Relaxed structures from a DFT study of one Mn atom on free-standing monolayer h-BN with a four-atom hole (one N and its three neighbours)

They can include metastable forms and reference structures, such as a clean host or a free molecule. Learned potentials proposed many of the starting structures, and made any amorphous part.

A slab (B33MnN35, net moment 1 μB), relaxed in r2SCAN+rVV10:
69
Lattice="14.9964 0 0 -7.4982 12.9873 0 0 0 14" pbc="T T F"
N 1.276 2.175 6.672
B 2.529 2.842 6.795
N 2.508 4.293 6.788
N 5.018 4.303 6.831
B 1.252 5.006 6.841
B 3.76 5.011 6.816
N 6.277 2.141 6.915
N 8.781 2.129 6.932
N 3.782 2.151 6.87
B 5.032 2.865 6.868
B 7.532 2.855 6.908
N 0.011 4.28 6.905
N 7.519 4.3 6.886
N 10.015 4.294 6.947
B -1.248 5.011 6.947
B 6.268 5.022 6.864
B 8.767 5.023 6.906
N 1.237 6.449 6.861
N 3.742 6.449 6.856
N -1.259 6.462 6.909
N 6.254 6.464 6.884
N 8.751 6.473 6.89
N 11.235 6.483 6.926
B -2.512 7.197 6.919
B -0.013 7.18 6.892
B 2.486 7.167 6.878
B 4.992 7.166 6.905
B 7.501 7.194 6.895
B 9.984 7.218 6.901
N -2.524 8.646 6.92
N -0.022 8.625 6.91
N 2.472 8.605 6.929
N 7.487 8.64 6.923
N 9.962 8.677 6.889
B 1.229 9.342 6.93
B -3.778 9.381 6.921
B -1.27 9.357 6.925
B 8.703 9.428 6.883
N -1.269 10.803 6.947
N 8.684 10.89 6.858
B 11.362 0.649 6.981
B 3.763 0.728 6.995
B 6.274 0.7 6.959
B 8.793 0.684 6.952
N 11.287 2.108 7.001
B 0.022 2.799 6.988
B 10.037 2.839 6.955
N 12.501 4.305 7.018
B 11.251 5.03 6.964
N 4.974 8.6 6.988
B 3.718 9.319 6.994
B 6.229 9.312 7.043
N -3.779 10.831 6.951
N 1.226 10.785 6.951
N 3.691 10.751 7.04
B -2.515 11.533 6.974
B -0.011 11.517 6.952
B 2.478 11.505 6.982
B -5.056 11.563 6.956
Mn 7.185 12.145 6.987
N 2.548 12.945 6.968
N 5.103 12.884 6.992
N -2.486 12.975 6.998
N 0.023 12.96 6.957
B 12.511 2.846 7.108
B 4.921 11.48 7.103
N 6.128 10.715 7.236
N -4.942 12.981 7.195
N -1.22 2.241 7.328

A slab (B33MnN35, net moment 1 μB), relaxed in r2SCAN+rVV10:
69
Lattice="14.9964 0 0 -7.4982 12.9873 0 0 0 14" pbc="T T F"
N -1.216 2.279 6.633
N 2.567 0.035 6.736
B 12.512 2.885 6.841
N 5.017 0.028 6.944
N -2.493 4.346 6.912
N 7.525 0.012 7.013
B 6.278 0.741 6.997
B 8.796 0.724 7.03
B 11.365 0.69 7.033
B 3.769 0.769 6.951
N 11.289 2.148 6.951
N 6.28 2.181 7.05
N 8.783 2.169 7.027
B 0.026 2.841 6.974
B 10.039 2.88 6.992
N 10.016 4.335 6.992
B -1.245 5.052 6.994
B 11.252 5.072 6.966
N -3.759 6.524 7.001
N -1.256 6.501 7.032
B -2.509 7.237 7.009
B 9.986 7.259 7.046
N -5.032 8.718 7.048
N -2.521 8.686 7.003
B -3.776 9.421 6.997
B -1.267 9.397 7.024
N -1.265 10.842 6.999
N -3.775 10.871 6.961
B -5.054 11.603 6.958
B -2.511 11.572 6.955
B -0.008 11.557 7.028
N 10.049 -0.001 7.059
N 3.785 2.191 7.095
B 5.035 2.905 7.11
B 7.535 2.896 7.058
N 0.013 4.32 7.051
N 7.521 4.341 7.095
B 1.254 5.045 7.142
B 8.769 5.064 7.058
N 1.239 6.488 7.144
N 8.753 6.514 7.085
B -0.01 7.22 7.086
N -0.019 8.665 7.077
B 1.231 9.382 7.121
B 8.706 9.47 7.107
N 1.229 10.826 7.087
N -6.309 10.93 7.059
B 2.479 11.547 7.119
Mn 7.182 12.188 7.086
N 5.104 12.93 7.114
B 2.531 2.88 7.178
N 2.509 4.33 7.204
N 5.02 4.342 7.178
B 3.762 5.05 7.208
B 6.271 5.062 7.158
N 3.743 6.488 7.221
N 6.257 6.504 7.195
B 2.488 7.206 7.192
B 4.994 7.206 7.232
B 7.505 7.234 7.157
N 2.474 8.645 7.192
N 7.492 8.68 7.187
B 3.72 9.362 7.236
N 3.691 10.795 7.214
B 4.921 11.527 7.239
N 1.277 2.211 7.292
N 4.976 8.642 7.268
B 6.233 9.354 7.275
N 6.129 10.765 7.367

A slab (B33MnN35, net moment 1 μB), relaxed in r2SCAN+rVV10:
69
Lattice="14.9964 0 0 -7.4982 12.9873 0 0 0 14" pbc="T T F"
N -6.12 10.759 6.613
N -1.271 2.204 6.743
N -4.968 8.635 6.726
B 8.772 9.348 6.716
N 9.984 4.335 6.847
N 12.495 4.324 6.827
B 11.242 5.043 6.816
N -3.735 6.482 6.793
N 8.748 6.497 6.813
B -2.48 7.2 6.824
B 10.01 7.2 6.773
N -2.465 8.639 6.818
N 7.513 8.674 6.815
B -3.712 9.355 6.763
N -3.683 10.789 6.784
B -4.913 11.52 6.755
N 11.219 2.185 6.942
B 9.97 2.899 6.922
B 12.472 2.874 6.858
N 7.483 4.334 6.926
B -1.246 5.039 6.887
B 8.733 5.056 6.86
N -1.231 6.482 6.88
N 6.252 6.507 6.929
B 0.019 7.213 6.939
B 7.5 7.228 6.851
N 0.027 8.658 6.946
B -1.223 9.376 6.896
B 6.299 9.463 6.905
N -1.221 10.819 6.932
B -2.471 11.54 6.894
Mn 7.825 12.178 6.926
N -5.097 12.922 6.898
N 7.48 0.005 7.017
B 3.639 0.682 6.987
B 6.208 0.717 6.996
B 8.726 0.734 7.036
N 6.222 2.163 7
N 8.724 2.175 6.982
B 4.966 2.873 7.032
B 7.47 2.89 6.969
N -0.005 4.314 6.981
N 4.988 4.328 7.03
B 1.254 5.045 7.034
B 6.236 5.057 6.961
N 1.265 6.495 6.995
N 3.768 6.517 7.021
B 2.518 7.23 7.016
B 5.019 7.253 6.972
N 2.53 8.68 7.023
N 5.041 8.711 6.97
B 1.275 9.39 7.003
B 3.785 9.415 7.028
N 1.274 10.836 7.031
N 6.318 10.923 6.96
B 0.016 11.55 6.999
N -2.543 12.979 6.961
N 9.988 0.021 7.092
B 11.236 0.762 7.083
N 3.716 2.14 7.073
B -0.019 2.834 7.056
N 2.502 4.339 7.113
B 3.753 5.065 7.056
N 3.784 10.865 7.068
B 2.519 11.566 7.077
B 5.063 11.597 7.067
B 2.494 2.879 7.182
N 12.439 0.028 7.291
N 1.224 2.273 7.387

A slab (B33MnN35, net moment 5 μB), relaxed in r2SCAN+rVV10:
69
Lattice="14.9964 0 0 -7.4982 12.9873 0 0 0 14" pbc="T T F"
N -6.12 10.759 6.624
N -1.269 2.201 6.714
N -4.968 8.635 6.72
B 8.772 9.347 6.716
B 12.474 2.873 6.821
N 9.984 4.335 6.813
N 12.496 4.323 6.792
B 11.243 5.043 6.784
B 8.734 5.056 6.835
N -3.735 6.481 6.768
N 8.748 6.497 6.796
B -2.479 7.199 6.799
B 7.5 7.227 6.839
B 10.011 7.199 6.757
N -2.466 8.639 6.796
N 7.512 8.674 6.808
B -3.712 9.355 6.751
N -3.683 10.789 6.775
B -4.913 11.52 6.752
N 8.725 2.175 6.943
N 11.22 2.184 6.899
B 7.47 2.89 6.937
B 9.97 2.898 6.882
N 7.483 4.334 6.901
B -1.246 5.038 6.857
B 6.236 5.057 6.942
N -1.23 6.481 6.851
N 6.252 6.507 6.915
B 0.019 7.213 6.912
N 0.027 8.658 6.917
B -1.223 9.376 6.87
B 6.299 9.463 6.89
N -1.221 10.819 6.903
N 6.317 10.924 6.938
B -2.471 11.54 6.872
Mn 7.823 12.182 6.91
N -5.097 12.923 6.883
N -2.543 12.98 6.935
N 7.48 0.006 6.981
B 3.639 0.683 6.966
B 6.208 0.718 6.965
B 8.726 0.734 6.996
B 11.236 0.762 7.043
N 6.222 2.163 6.971
B -0.018 2.833 7.033
B 4.965 2.873 7.01
N -0.005 4.313 6.955
N 4.988 4.328 7.012
B 1.253 5.045 7.013
B 3.752 5.065 7.04
N 1.265 6.494 6.971
N 3.767 6.517 7.004
B 2.517 7.23 6.995
B 5.019 7.253 6.956
N 2.529 8.68 6.998
N 5.04 8.711 6.952
B 1.275 9.39 6.972
B 3.784 9.415 7.003
N 1.274 10.836 6.995
N 3.783 10.865 7.037
B 0.016 11.55 6.964
B 2.519 11.566 7.041
B 5.062 11.597 7.038
N 9.988 0.021 7.051
N 3.716 2.141 7.053
N 2.502 4.339 7.097
B 2.493 2.879 7.167
N 12.439 0.029 7.259
N 1.224 2.272 7.376
